Relaxed structures: InAs0.9375Sb0.0625/GaAs0.125Sb0.875 on InAs(001)

Each layer is strained to the substrate's lattice, and an alloy is one quasirandom cell.

A superlattice of the two layers (As27Ga24In24Sb21), relaxed in r2SCAN:
96
Lattice="8.6069 0 0 0 8.6069 0 0 0 36.5093" pbc="T T T"
In 4.301 0.082 0.731
In 4.275 4.216 0.687
In 8.604 0.007 0.841
In 0.029 4.296 0.791
As 6.426 4.29 2.248
As 2.181 0.015 2.311
As 6.421 0.016 2.307
As 2.183 4.288 2.302
In 2.169 2.153 3.846
In 6.438 2.168 3.826
In 6.427 6.442 3.806
In 2.179 6.454 3.825
As 8.602 2.157 5.322
As 8.602 6.452 5.325
As 4.308 2.157 5.385
As 4.307 6.452 5.383
In 4.305 0.001 6.911
In 8.604 0.016 6.851
In 4.303 4.305 6.918
In 8.606 4.29 6.857
As 2.127 0.022 8.414
As 6.478 0.022 8.413
As 2.127 4.284 8.415
As 6.478 4.283 8.414
In 2.061 6.454 9.906
In 6.546 6.456 9.899
In 2.145 2.155 9.993
In 6.46 2.153 9.987
As 4.307 2.158 11.532
As 8.602 2.158 11.529
Sb 4.308 6.451 11.529
As 8.602 6.452 11.528
In 8.605 0.004 13.055
In 8.592 4.302 13.075
In 4.305 0.087 13.152
In 4.319 4.218 13.172
As 2.124 0.014 14.623
As 6.484 0.015 14.634
As 2.124 4.29 14.629
As 6.484 4.289 14.689
In 2.139 6.457 16.139
In 6.485 2.123 16.208
In 2.125 2.151 16.159
In 6.469 6.484 16.186
As 0.027 2.132 17.746
As 4.282 2.131 17.686
As 0.025 6.475 17.744
As 4.281 6.476 17.686
Ga 4.215 0.001 19.047
Ga 0.01 4.29 19.024
Ga 4.297 4.304 18.958
Ga 0.099 0.015 19.107
As 2.183 0.018 20.516
Sb 6.434 0.011 20.516
Sb 2.181 4.293 20.517
Sb 6.43 4.284 20.51
Ga 2.172 6.554 21.917
Ga 2.244 2.063 21.996
Ga 6.448 6.453 21.996
Ga 6.352 2.143 22.072
Sb 0.009 2.132 23.479
As 4.285 2.131 23.481
Sb 0.021 6.473 23.473
Sb 4.291 6.467 23.492
Ga 4.303 0.098 24.936
Ga 4.29 4.198 24.92
Ga 0 0.001 25.019
Ga 0.011 4.301 24.986
Sb 2.168 0.017 26.505
Sb 6.437 0.018 26.505
Sb 2.164 4.282 26.499
Sb 6.442 4.287 26.507
Ga 2.15 2.152 28.045
Ga 2.168 6.451 28.015
Ga 6.436 6.474 28.044
Ga 6.461 2.136 28.067
Sb 0.019 2.136 29.587
Sb 4.289 2.136 29.579
Sb 0.017 6.47 29.578
Sb 4.284 6.472 29.58
Ga 4.208 0.002 31.148
Ga 0.001 4.291 31.095
Ga 4.303 4.304 31.068
Ga 0.101 0.013 31.171
As 2.172 0.019 32.602
Sb 6.441 0.013 32.602
Sb 2.168 4.294 32.602
Sb 6.438 4.283 32.612
Ga 2.156 6.558 34.009
Ga 2.237 2.061 34.088
Ga 6.458 6.459 34.096
Ga 6.348 2.138 34.178
Sb 0.012 2.127 35.566
As 4.272 2.125 35.558
Sb 0.026 6.479 35.572
Sb 4.284 6.475 35.558
